Relaxed structures from a DFT study of these cases:
- the reaction Hf* + F* + C2H6(g) → Hf(C2H5)* + HF(g) at a top Hf atom (originally bonded to already come out onto the surface, 6.3 Å from its site, and has 6 F) on fluorinated monoclinic HfO2(-111), with 18.3 F per nm²
- the reaction Hf(C2H5)* + 3 F* → Hf vacancy + HfF3(C2H5)(g) at a top Hf atom (originally bonded to already come out onto the surface, 6.3 Å from its site, and has 6 F) on fluorinated monoclinic HfO2(-111), with 18.3 F per nm²
- the reaction Hf* + 4 F* → Hf vacancy + HfF4(g) at a top Hf atom (originally bonded to already come out onto the surface, 6.3 Å from its site, and has 6 F) on fluorinated monoclinic HfO2(-111), with 18.3 F per nm²
- the reaction Hf* + 4 F* + C2H6(g) → Hf vacancy + HfF3(C2H5)(g) + HF(g) at a top Hf atom (originally bonded to already come out onto the surface, 6.3 Å from its site, and has 6 F) on fluorinated monoclinic HfO2(-111), with 18.3 F per nm²
- the reaction Hf* + F* + Zn(C2H5)2(g) → Hf(C2H5)* + ZnF(C2H5)(g) at a top Hf atom (originally bonded to already come out onto the surface, 6.3 Å from its site, and has 6 F) on fluorinated monoclinic HfO2(-111), with 18.3 F per nm²
- the reaction Hf* + 4 F* + Zn(C2H5)2(g) → Hf vacancy + HfF3(C2H5)(g) + ZnF(C2H5)(g) at a top Hf atom (originally bonded to already come out onto the surface, 6.3 Å from its site, and has 6 F) on fluorinated monoclinic HfO2(-111), with 18.3 F per nm²
- a top Hf atom (originally bonded to already come out onto the surface, 6.3 Å from its site, and has 6 F) carrying 1 C2H5 (the surface has 1 F fewer) on fluorinated monoclinic HfO2(-111), with 18.3 F per nm²

They can include metastable forms and reference structures, such as a clean host or a free molecule. Learned potentials proposed many of the starting structures, and made any amorphous part.

A slab (C2F47H5Hf36O48), relaxed in r2SCAN+rVV10 with the first 48 atoms held:
138
Lattice="11.8704 0 0 -4.9449 11.0328 0 0 0 30" pbc="T T F"
F 9.338 1.95 6.002
F 3.736 5.632 6
F -1.868 9.308 6
F 6.496 1.331 6.55
F 0.893 5.012 6.549
F 7.156 8.689 6.55
F 2.478 2.904 6.79
F 8.741 6.584 6.793
F 3.136 10.257 6.793
F -0.059 2.375 6.91
F 6.208 6.051 6.912
F 0.603 9.726 6.913
F 7.902 3.656 7.112
F 2.297 7.333 7.113
F -3.308 11.009 7.113
F 10.588 0.273 7.436
F 4.982 3.952 7.436
F -0.624 7.63 7.437
O 4.238 0.622 7.831
Hf 9.644 2.478 7.787
O -1.368 4.301 7.831
Hf 4.039 6.155 7.787
O 4.898 7.978 7.832
Hf -1.566 9.832 7.787
Hf 6.326 0.195 8.047
Hf 0.721 3.875 8.045
Hf 6.986 7.552 8.046
Hf 3.796 2.488 8.232
Hf -1.809 6.166 8.234
Hf 4.457 9.844 8.233
F 8.348 0.873 8.5
F 2.743 4.551 8.499
F -2.862 8.229 8.502
Hf 0.484 0.349 8.714
Hf 6.749 4.027 8.713
Hf 1.143 7.705 8.713
F 1.806 2.053 8.871
O 5.873 2.157 8.941
F 8.072 5.729 8.873
O 0.267 5.835 8.941
F 2.467 9.407 8.875
O 6.533 9.512 8.942
O -0.677 2.062 9.205
O 5.588 5.74 9.205
O -0.017 9.419 9.206
O 8.494 3.226 9.455
O 2.889 6.904 9.455
O -2.716 10.583 9.456
O 3.813 2.913 10.165
O -1.797 6.592 10.179
O 4.474 10.266 10.172
O 6.606 0.194 10.476
O 0.994 3.89 10.483
O 7.266 7.563 10.495
O 0.21 0.249 10.82
O 6.476 3.929 10.817
O 0.875 7.605 10.817
Hf 5.51 1.966 11.082
Hf -0.121 5.66 11.109
Hf 6.171 9.329 11.094
O 4.217 0.415 11.262
Hf -0.291 2.318 11.308
O -1.402 4.099 11.27
Hf 5.975 5.992 11.3
O 4.867 7.778 11.269
Hf 0.365 9.662 11.294
O 9.635 1.683 11.55
Hf 8.529 3.47 11.519
O 4.019 5.36 11.537
Hf 2.929 7.149 11.5
O -1.583 9.042 11.527
Hf -2.679 10.83 11.515
Hf 8.347 0.126 11.714
Hf 2.739 3.794 11.696
Hf -2.852 7.482 11.743
O 1.765 1.854 11.975
O 8.026 5.532 11.987
O 2.423 9.199 11.997
O 7.24 1.893 12.328
O 1.631 5.584 12.356
O -3.963 9.262 12.358
O 4.432 2.846 12.621
O 5.088 10.213 12.641
O -1.154 6.548 12.67
O -0.219 2.616 13.349
O 5.996 6.25 13.348
O 0.381 9.862 13.352
O 2.659 0.08 13.589
O 8.861 3.71 13.607
O 3.267 7.359 13.615
O 2.396 3.617 13.845
F 0.145 0.085 13.933
F 6.412 3.735 13.917
O -3.256 7.292 13.881
O 3.018 10.967 13.855
Hf 1.483 1.767 14.094
Hf 7.734 5.429 14.079
Hf 2.131 9.109 14.089
F 0.812 7.368 14.156
F 5.503 1.202 14.3
F 6.139 8.578 14.323
F -0.092 4.984 14.485
Hf 4.456 3.267 14.556
Hf 2.02 5.584 14.624
Hf 5.08 10.66 14.573
Hf 7.536 1.92 14.725
Hf -1.222 6.992 14.664
Hf -3.717 9.284 14.752
O 9.622 1.51 14.907
O 4.06 5.146 14.932
O -1.654 8.893 14.943
Hf -0.763 10.68 15.035
Hf -1.42 3.349 15.081
Hf 4.86 6.996 15.068
F 3.258 1.835 15.386
F -2.392 5.451 15.373
F 3.906 9.164 15.362
F 0.366 2.204 15.701
F 6.597 5.823 15.698
F 1.009 9.558 15.695
F 8.269 3.398 15.903
F 2.734 7.029 15.912
F -2.974 10.824 15.864
F 5.775 2.848 15.999
F 6.398 10.241 16.015
F 7.408 0.779 16.235
F 1.749 4.58 16.216
F -0.278 6.775 16.323
F 8.007 8.146 16.256
F 4.426 0.116 16.845
F 5.177 7.515 16.849
C -1.233 3.622 17.25
H -0.216 3.971 17.464
H -1.918 4.407 17.587
H 11.032 1.52 17.749
H 9.33 1.984 17.891
C 10.357 2.33 18.035
H 10.49 2.482 19.11

A slab (C2F47H5Hf36O48), relaxed in r2SCAN+rVV10 with the first 48 atoms held:
138
Lattice="11.8704 0 0 -4.9449 11.0328 0 0 0 30" pbc="T T F"
F 9.338 1.95 6.002
F 3.736 5.632 6
F -1.868 9.308 6
F 6.496 1.331 6.55
F 0.893 5.012 6.549
F 7.156 8.689 6.55
F 2.478 2.904 6.79
F 8.741 6.584 6.793
F 3.136 10.257 6.793
F -0.059 2.375 6.91
F 6.208 6.051 6.912
F 0.603 9.726 6.913
F 7.902 3.656 7.112
F 2.297 7.333 7.113
F -3.308 11.009 7.113
F 10.588 0.273 7.436
F 4.982 3.952 7.436
F -0.624 7.63 7.437
O 4.238 0.622 7.831
Hf 9.644 2.478 7.787
O -1.368 4.301 7.831
Hf 4.039 6.155 7.787
O 4.898 7.978 7.832
Hf -1.566 9.832 7.787
Hf 6.326 0.195 8.047
Hf 0.721 3.875 8.045
Hf 6.986 7.552 8.046
Hf 3.796 2.488 8.232
Hf -1.809 6.166 8.234
Hf 4.457 9.844 8.233
F 8.348 0.873 8.5
F 2.743 4.551 8.499
F -2.862 8.229 8.502
Hf 0.484 0.349 8.714
Hf 6.749 4.027 8.713
Hf 1.143 7.705 8.713
F 1.806 2.053 8.871
O 5.873 2.157 8.941
F 8.072 5.729 8.873
O 0.267 5.835 8.941
F 2.467 9.407 8.875
O 6.533 9.512 8.942
O -0.677 2.062 9.205
O 5.588 5.74 9.205
O -0.017 9.419 9.206
O 8.494 3.226 9.455
O 2.889 6.904 9.455
O -2.716 10.583 9.456
O 3.813 2.913 10.165
O -1.797 6.592 10.178
O 4.474 10.267 10.173
O 6.606 0.195 10.477
O 0.994 3.889 10.483
O 7.266 7.563 10.494
O 0.211 0.249 10.82
O 6.476 3.929 10.817
O 0.874 7.605 10.817
Hf 5.51 1.966 11.083
Hf -0.119 5.659 11.107
Hf 6.17 9.33 11.094
O 4.216 0.415 11.263
Hf -0.291 2.318 11.308
O -1.401 4.099 11.269
Hf 5.975 5.992 11.3
O 4.867 7.778 11.268
Hf 0.365 9.662 11.295
O 9.634 1.683 11.549
Hf 8.529 3.471 11.518
O 4.02 5.361 11.537
Hf 2.929 7.15 11.501
O -1.582 9.041 11.529
Hf -2.679 10.829 11.514
Hf 8.347 0.125 11.715
Hf 2.739 3.795 11.697
Hf -2.853 7.482 11.741
O 1.767 1.854 11.976
O 8.025 5.533 11.987
O 2.423 9.199 11.997
O 7.24 1.894 12.33
O 1.632 5.584 12.354
O -3.964 9.262 12.357
O 4.432 2.847 12.622
O 5.088 10.213 12.641
O -1.157 6.546 12.667
O -0.221 2.611 13.348
O 5.996 6.249 13.348
O 0.383 9.868 13.353
O 2.655 0.074 13.591
O 8.862 3.712 13.606
O 3.272 7.363 13.612
O 2.394 3.618 13.847
F 0.146 0.083 13.936
F 6.411 3.736 13.919
O -3.254 7.293 13.88
O 3.018 10.967 13.856
Hf 1.483 1.767 14.091
Hf 7.735 5.43 14.081
F 0.813 7.371 14.131
Hf 2.132 9.109 14.092
F 5.502 1.206 14.303
F 6.142 8.581 14.325
F -0.091 4.978 14.476
Hf 4.453 3.271 14.559
Hf 2.013 5.586 14.631
Hf 5.08 10.661 14.574
Hf 7.536 1.922 14.722
Hf -1.218 6.992 14.655
Hf -3.712 9.286 14.747
O 9.62 1.512 14.908
O 4.055 5.151 14.936
O -1.649 8.89 14.945
Hf -0.762 10.681 15.036
Hf -1.421 3.349 15.08
Hf 4.861 6.998 15.063
F 3.257 1.833 15.383
F -2.386 5.454 15.374
F 3.907 9.166 15.363
F 0.366 2.207 15.7
F 6.598 5.827 15.697
F 1.007 9.554 15.696
F 8.265 3.404 15.898
F 2.719 7.042 15.906
F -2.971 10.82 15.869
F 5.766 2.855 16.004
F 6.392 10.248 16.02
F 7.403 0.784 16.234
F 1.748 4.577 16.219
F -0.243 6.764 16.299
F 8.004 8.15 16.253
F 4.431 0.118 16.845
F 5.166 7.508 16.849
C -1.236 3.62 17.25
H -0.219 3.97 17.464
H -1.922 4.404 17.588
H 11.031 1.517 17.746
H 9.329 1.98 17.891
C 10.356 2.327 18.034
H 10.49 2.477 19.109

A slab (C2F47H5Hf36O48), relaxed in r2SCAN+rVV10 with the first 48 atoms held:
138
Lattice="11.8704 0 0 -4.9449 11.0328 0 0 0 30" pbc="T T F"
F 9.338 1.95 6.002
F 3.736 5.632 6
F -1.868 9.308 6
F 6.496 1.331 6.55
F 0.893 5.012 6.549
F 7.156 8.689 6.55
F 2.478 2.904 6.79
F 8.741 6.584 6.793
F 3.136 10.257 6.793
F -0.059 2.375 6.91
F 6.208 6.051 6.912
F 0.603 9.726 6.913
F 7.902 3.656 7.112
F 2.297 7.333 7.113
F -3.308 11.009 7.113
F 10.588 0.273 7.436
F 4.982 3.952 7.436
F -0.624 7.63 7.437
O 4.238 0.622 7.831
Hf 9.644 2.478 7.787
O -1.368 4.301 7.831
Hf 4.039 6.155 7.787
O 4.898 7.978 7.832
Hf -1.566 9.832 7.787
Hf 6.326 0.195 8.047
Hf 0.721 3.875 8.045
Hf 6.986 7.552 8.046
Hf 3.796 2.488 8.232
Hf -1.809 6.166 8.234
Hf 4.457 9.844 8.233
F 8.348 0.873 8.5
F 2.743 4.551 8.499
F -2.862 8.229 8.502
Hf 0.484 0.349 8.714
Hf 6.749 4.027 8.713
Hf 1.143 7.705 8.713
F 1.806 2.053 8.871
O 5.873 2.157 8.941
F 8.072 5.729 8.873
O 0.267 5.835 8.941
F 2.467 9.407 8.875
O 6.533 9.512 8.942
O -0.677 2.062 9.205
O 5.588 5.74 9.205
O -0.017 9.419 9.206
O 8.494 3.226 9.455
O 2.889 6.904 9.455
O -2.716 10.583 9.456
O 3.813 2.917 10.168
O -1.795 6.591 10.174
O 4.472 10.267 10.173
O 6.602 0.202 10.479
O 0.995 3.882 10.48
O 7.262 7.559 10.481
O 0.212 0.249 10.819
O 6.477 3.93 10.817
O 0.872 7.606 10.816
Hf 5.502 1.972 11.088
Hf -0.103 5.649 11.089
Hf 6.165 9.328 11.092
O 4.212 0.417 11.267
Hf -0.292 2.311 11.303
O -1.396 4.098 11.276
Hf 5.974 5.99 11.298
O 4.87 7.776 11.27
Hf 0.368 9.665 11.298
O 9.628 1.685 11.536
Hf 8.529 3.472 11.516
O 4.026 5.363 11.538
Hf 2.925 7.149 11.51
O -1.578 9.036 11.538
Hf -2.679 10.823 11.513
Hf 8.345 0.129 11.715
Hf 2.739 3.806 11.711
Hf -2.867 7.482 11.722
O 1.774 1.849 11.976
O 8.025 5.534 11.99
O 2.421 9.205 11.99
O 7.238 1.901 12.336
O 1.637 5.582 12.338
O -3.966 9.254 12.341
O 4.425 2.856 12.634
O -1.17 6.537 12.643
O 5.095 10.22 12.642
O -0.247 2.541 13.342
O 6.006 6.243 13.353
O 0.397 9.907 13.354
O 2.646 0.043 13.607
O 8.873 3.718 13.606
O 3.3 7.395 13.607
O 2.369 3.626 13.855
F 6.407 3.741 13.931
O -3.233 7.291 13.873
O 3.025 10.976 13.854
F 0.17 0.051 13.955
F 0.826 7.407 13.955
Hf 1.486 1.763 14.075
Hf 7.746 5.431 14.092
Hf 2.149 9.117 14.089
F 5.493 1.222 14.315
F -0.098 4.888 14.35
F 6.161 8.581 14.329
Hf 4.432 3.289 14.573
Hf -1.164 6.971 14.579
Hf 5.098 10.66 14.578
Hf 7.521 1.923 14.723
Hf 1.934 5.594 14.728
Hf -3.687 9.263 14.759
O 9.603 1.502 14.936
O 4.011 5.167 14.952
Hf 4.857 6.992 15.039
O -1.602 8.84 14.968
Hf -0.752 10.667 15.037
Hf -1.425 3.325 15.068
F 3.248 1.824 15.375
F -2.33 5.478 15.377
F 3.915 9.183 15.371
F 0.366 2.186 15.691
F 6.602 5.821 15.699
F 1.002 9.498 15.694
F 8.256 3.427 15.885
F 2.697 7.081 15.9
F -2.909 10.75 15.91
F 5.741 2.88 16.018
F 0.128 6.562 16.041
F 6.406 10.242 16.03
F 7.365 0.789 16.234
F 1.786 4.475 16.252
F 8.014 8.128 16.262
F 4.494 0.143 16.828
F 5.151 7.498 16.833
C -1.228 3.625 17.238
H -0.21 3.971 17.454
H -1.913 4.411 17.575
H 11.03 1.524 17.745
H 9.331 1.994 17.889
C 10.359 2.338 18.031
H 10.495 2.493 19.105

A slab (C2F47H5Hf36O48), relaxed in r2SCAN+rVV10 with the first 48 atoms held:
138
Lattice="11.8704 0 0 -4.9449 11.0328 0 0 0 30" pbc="T T F"
F 9.338 1.95 6.002
F 3.736 5.632 6
F -1.868 9.308 6
F 6.496 1.331 6.55
F 0.893 5.012 6.549
F 7.156 8.689 6.55
F 2.478 2.904 6.79
F 8.741 6.584 6.793
F 3.136 10.257 6.793
F -0.059 2.375 6.91
F 6.208 6.051 6.912
F 0.603 9.726 6.913
F 7.902 3.656 7.112
F 2.297 7.333 7.113
F -3.308 11.009 7.113
F 10.588 0.273 7.436
F 4.982 3.952 7.436
F -0.624 7.63 7.437
O 4.238 0.622 7.831
Hf 9.644 2.478 7.787
O -1.368 4.301 7.831
Hf 4.039 6.155 7.787
O 4.898 7.978 7.832
Hf -1.566 9.832 7.787
Hf 6.326 0.195 8.047
Hf 0.721 3.875 8.045
Hf 6.986 7.552 8.046
Hf 3.796 2.488 8.232
Hf -1.809 6.166 8.234
Hf 4.457 9.844 8.233
F 8.348 0.873 8.5
F 2.743 4.551 8.499
F -2.862 8.229 8.502
Hf 0.484 0.349 8.714
Hf 6.749 4.027 8.713
Hf 1.143 7.705 8.713
F 1.806 2.053 8.871
O 5.873 2.157 8.941
F 8.072 5.729 8.873
O 0.267 5.835 8.941
F 2.467 9.407 8.875
O 6.533 9.512 8.942
O -0.677 2.062 9.205
O 5.588 5.74 9.205
O -0.017 9.419 9.206
O 8.494 3.226 9.455
O 2.889 6.904 9.455
O -2.716 10.583 9.456
O 3.813 2.912 10.166
O -1.796 6.593 10.178
O 4.474 10.267 10.172
O 6.606 0.195 10.477
O 0.994 3.889 10.483
O 7.265 7.563 10.493
O 0.21 0.25 10.82
O 6.476 3.929 10.817
O 0.874 7.605 10.817
Hf 5.51 1.967 11.083
Hf -0.119 5.658 11.106
Hf 6.171 9.329 11.092
O 4.216 0.416 11.264
Hf -0.291 2.318 11.311
O -1.402 4.099 11.268
Hf 5.974 5.992 11.298
O 4.867 7.778 11.267
Hf 0.365 9.662 11.295
Hf 8.53 3.47 11.519
O 4.02 5.36 11.535
Hf 2.929 7.15 11.5
O -1.582 9.042 11.529
Hf -2.68 10.831 11.516
O 9.635 1.682 11.551
Hf 8.347 0.124 11.713
Hf 2.739 3.794 11.698
Hf -2.853 7.484 11.738
O 1.764 1.855 11.978
O 8.026 5.532 11.983
O 2.423 9.198 11.996
O 7.241 1.893 12.33
O 1.632 5.582 12.353
O -3.963 9.263 12.355
O 4.434 2.849 12.623
O 5.088 10.211 12.638
O -1.158 6.545 12.665
O 5.995 6.249 13.345
O -0.223 2.621 13.352
O 0.385 9.871 13.352
O 2.654 0.08 13.594
O 8.865 3.713 13.611
O 3.272 7.361 13.612
O 2.395 3.618 13.846
F 0.147 0.083 13.933
F 6.417 3.734 13.923
O -3.255 7.295 13.876
O 3.019 10.965 13.853
Hf 1.477 1.772 14.095
Hf 7.735 5.435 14.073
F 0.814 7.37 14.118
Hf 2.132 9.107 14.091
F 5.5 1.205 14.304
F 6.143 8.577 14.322
F -0.094 4.977 14.476
Hf 4.457 3.268 14.56
Hf 2.012 5.585 14.629
Hf 5.084 10.655 14.57
Hf 7.539 1.912 14.722
Hf -1.216 6.987 14.652
Hf -3.711 9.283 14.752
O 9.624 1.502 14.913
O 4.056 5.148 14.933
O -1.647 8.886 14.939
Hf -0.763 10.678 15.035
Hf -1.432 3.351 15.102
Hf 4.86 6.994 15.062
F 3.254 1.838 15.387
F -2.392 5.454 15.371
F 3.908 9.163 15.362
F 0.349 2.189 15.707
F 6.601 5.821 15.694
F 1.005 9.547 15.695
F 8.299 3.372 15.914
F 2.722 7.037 15.905
F -2.961 10.81 15.874
F 5.78 2.854 16.001
F 6.401 10.241 16.015
F 7.401 0.772 16.231
F 1.758 4.568 16.215
F -0.218 6.774 16.286
F 8.012 8.142 16.254
F 4.439 0.124 16.841
F 5.171 7.507 16.847
C -1.174 3.679 17.256
H -0.108 3.86 17.434
H 10.544 2.631 17.582
H -1.8 5.656 17.909
H 8.78 4.455 17.976
C -2.02 4.608 18.121
H -1.815 4.456 19.184

A slab (C2F47H5Hf36O48), relaxed in r2SCAN+rVV10 with the first 48 atoms held:
138
Lattice="11.8704 0 0 -4.9449 11.0328 0 0 0 30" pbc="T T F"
F 9.338 1.95 6.002
F 3.736 5.632 6
F -1.868 9.308 6
F 6.496 1.331 6.55
F 0.893 5.012 6.549
F 7.156 8.689 6.55
F 2.478 2.904 6.79
F 8.741 6.584 6.793
F 3.136 10.257 6.793
F -0.059 2.375 6.91
F 6.208 6.051 6.912
F 0.603 9.726 6.913
F 7.902 3.656 7.112
F 2.297 7.333 7.113
F -3.308 11.009 7.113
F 10.588 0.273 7.436
F 4.982 3.952 7.436
F -0.624 7.63 7.437
O 4.238 0.622 7.831
Hf 9.644 2.478 7.787
O -1.368 4.301 7.831
Hf 4.039 6.155 7.787
O 4.898 7.978 7.832
Hf -1.566 9.832 7.787
Hf 6.326 0.195 8.047
Hf 0.721 3.875 8.045
Hf 6.986 7.552 8.046
Hf 3.796 2.488 8.232
Hf -1.809 6.166 8.234
Hf 4.457 9.844 8.233
F 8.348 0.873 8.5
F 2.743 4.551 8.499
F -2.862 8.229 8.502
Hf 0.484 0.349 8.714
Hf 6.749 4.027 8.713
Hf 1.143 7.705 8.713
F 1.806 2.053 8.871
O 5.873 2.157 8.941
F 8.072 5.729 8.873
O 0.267 5.835 8.941
F 2.467 9.407 8.875
O 6.533 9.512 8.942
O -0.677 2.062 9.205
O 5.588 5.74 9.205
O -0.017 9.419 9.206
O 8.494 3.226 9.455
O 2.889 6.904 9.455
O -2.716 10.583 9.456
O 3.783 2.906 10.195
O -1.79 6.575 10.169
O 4.48 10.294 10.165
O 6.581 0.204 10.483
O 0.999 3.835 10.5
O 7.279 7.557 10.475
O 0.223 0.265 10.799
O 6.479 3.94 10.814
O 0.871 7.624 10.812
Hf 5.458 2.005 11.123
Hf -0.067 5.638 11.103
Hf 6.142 9.319 11.079
Hf -0.272 2.304 11.244
O 4.876 7.769 11.199
O 4.194 0.417 11.315
O -1.376 4.086 11.313
Hf 5.973 5.988 11.29
Hf 0.382 9.667 11.288
Hf 8.542 3.498 11.519
O 4.048 5.348 11.548
Hf 2.926 7.126 11.509
Hf -2.675 10.848 11.492
O 9.648 1.694 11.577
O -1.585 9.051 11.562
Hf 8.356 0.125 11.709
Hf -2.845 7.45 11.697
Hf 2.769 3.795 11.841
O 8.015 5.537 12.008
O 2.441 9.227 11.974
O 1.751 1.825 12.087
O 1.668 5.586 12.235
O 7.224 1.908 12.283
O -3.974 9.276 12.296
O -1.156 6.539 12.63
O 5.13 10.211 12.64
O 4.45 2.842 12.721
F -0.268 2.514 13.327
O 0.47 9.944 13.338
O 5.953 6.281 13.353
O 3.431 7.505 13.526
O 8.712 3.656 13.619
O -3.241 7.306 13.838
O -2.326 10.9 13.756
O 8.049 0.026 13.88
O 2.34 3.664 14.014
F 0.873 7.44 14.049
Hf 7.661 5.366 14.119
Hf 2.214 9.106 14.067
Hf 1.423 1.708 14.243
F -0.008 4.997 14.326
O 0.236 0.024 14.363
Hf 7.685 2.098 14.447
Hf -3.524 9.28 14.413
O 6.422 3.759 14.525
F 6.219 8.685 14.47
F 5.645 1.283 14.63
Hf -1.177 6.823 14.596
Hf 5.211 10.72 14.599
Hf 4.471 3.352 14.806
F 9.749 1.614 14.866
O -1.521 8.787 14.94
Hf 4.833 7.045 14.969
Hf -0.611 10.646 14.994
O 3.964 5.267 15.085
Hf 1.821 5.472 15.129
F 3.291 1.602 15.247
F 3.946 9.199 15.287
F 9.351 5.541 15.434
F 6.672 6.191 15.719
F 1.182 9.758 15.723
F 0.667 2.274 15.879
F 2.674 7.221 15.86
F 0.132 6.523 16.144
F 7.638 1.87 16.329
F -3.952 9.053 16.323
F 4.799 3.036 16.646
F 5.66 10.459 16.564
F 1.858 4.518 16.716
F 5.225 7.801 16.833
F -1.083 10.673 16.823
H 3.028 9.251 17.806
Hf 6.344 9.132 18.144
H 3.485 10.902 18.235
C 3.315 9.9 18.638
F -4.463 10.553 18.777
F 7.199 7.615 18.871
H 2.445 9.968 19.297
C 4.552 9.356 19.37
H 4.329 8.365 19.791
H 4.791 9.994 20.231

A slab (C2F47H5Hf36O48), relaxed in r2SCAN+rVV10 with the first 48 atoms held:
138
Lattice="11.8704 0 0 -4.9449 11.0328 0 0 0 30" pbc="T T F"
F 9.338 1.95 6.002
F 3.736 5.632 6
F -1.868 9.308 6
F 6.496 1.331 6.55
F 0.893 5.012 6.549
F 7.156 8.689 6.55
F 2.478 2.904 6.79
F 8.741 6.584 6.793
F 3.136 10.257 6.793
F -0.059 2.375 6.91
F 6.208 6.051 6.912
F 0.603 9.726 6.913
F 7.902 3.656 7.112
F 2.297 7.333 7.113
F -3.308 11.009 7.113
F 10.588 0.273 7.436
F 4.982 3.952 7.436
F -0.624 7.63 7.437
O 4.238 0.622 7.831
Hf 9.644 2.478 7.787
O -1.368 4.301 7.831
Hf 4.039 6.155 7.787
O 4.898 7.978 7.832
Hf -1.566 9.832 7.787
Hf 6.326 0.195 8.047
Hf 0.721 3.875 8.045
Hf 6.986 7.552 8.046
Hf 3.796 2.488 8.232
Hf -1.809 6.166 8.234
Hf 4.457 9.844 8.233
F 8.348 0.873 8.5
F 2.743 4.551 8.499
F -2.862 8.229 8.502
Hf 0.484 0.349 8.714
Hf 6.749 4.027 8.713
Hf 1.143 7.705 8.713
F 1.806 2.053 8.871
O 5.873 2.157 8.941
F 8.072 5.729 8.873
O 0.267 5.835 8.941
F 2.467 9.407 8.875
O 6.533 9.512 8.942
O -0.677 2.062 9.205
O 5.588 5.74 9.205
O -0.017 9.419 9.206
O 8.494 3.226 9.455
O 2.889 6.904 9.455
O -2.716 10.583 9.456
O 3.799 2.888 10.189
O -1.787 6.597 10.167
O 4.471 10.299 10.171
O 6.602 0.189 10.499
O 1.011 3.869 10.523
O 7.261 7.554 10.482
O 0.219 0.275 10.797
O 6.479 3.933 10.818
O 0.882 7.622 10.82
Hf 5.495 1.979 11.115
Hf -0.117 5.661 11.122
Hf 6.136 9.335 11.098
Hf -0.281 2.31 11.24
O 4.862 7.774 11.228
O 4.204 0.42 11.305
O -1.39 4.082 11.265
Hf 5.982 5.995 11.292
Hf 0.397 9.671 11.312
Hf 8.534 3.495 11.523
O 4.024 5.359 11.53
Hf 2.935 7.16 11.487
Hf -2.67 10.835 11.483
O 9.665 1.695 11.618
O -1.561 9.051 11.582
Hf -2.846 7.457 11.724
Hf 8.385 0.098 11.769
Hf 2.789 3.782 11.781
O 8.026 5.544 11.989
O 2.462 9.206 12.035
O 1.761 1.826 12.056
O 7.229 1.886 12.313
O 1.644 5.601 12.333
O -3.972 9.289 12.268
O -1.205 6.489 12.638
O 4.499 2.863 12.711
O 5.115 10.172 12.659
F -0.182 2.686 13.327
O 5.984 6.291 13.331
O 0.524 10.05 13.346
O 8.656 3.677 13.599
O 3.27 7.334 13.574
O -2.358 10.951 13.701
O 2.396 3.682 13.9
O -3.266 7.343 13.866
F 0.72 7.528 13.942
O 8.059 0.018 13.968
Hf 7.657 5.398 14.111
Hf 1.452 1.724 14.163
Hf 2.185 9.093 14.157
O 0.204 0.158 14.319
Hf -3.536 9.35 14.437
Hf 7.696 2.113 14.491
F 0.03 5.17 14.506
Hf 2.008 5.726 14.509
F 6.267 8.74 14.575
F 5.674 1.37 14.744
F 9.772 1.711 14.733
Hf 4.474 3.393 14.742
O 6.43 3.799 14.711
Hf -1.255 6.872 14.686
Hf 5.204 10.781 14.698
O 4.017 5.318 14.92
O -1.539 8.878 14.866
Hf 4.914 7.1 15.046
Hf -0.622 10.673 14.98
F 3.352 1.606 15.094
F 4.008 9.096 15.24
F 9.29 5.51 15.436
F 6.75 6.335 15.714
F 2.314 7.402 15.721
F 1.159 9.824 15.75
F 1.087 2.409 15.986
F 1.815 4.894 16.348
F -3.77 9.481 16.305
F 7.745 1.885 16.37
F -0.333 6.915 16.357
H -1.243 3.55 16.57
F 5.437 10.711 16.57
F 3.937 3.301 16.667
F -0.988 10.837 16.819
F 4.74 7.207 16.913
H 10.585 2.15 17.637
C -1.307 3.242 17.618
Hf 1.894 3.41 17.88
H 9.579 3.549 17.985
F 2.095 1.614 18.406
C -0.167 3.844 18.446
H -0.248 4.941 18.466
F 2.765 4.416 19.202
H -0.259 3.529 19.495
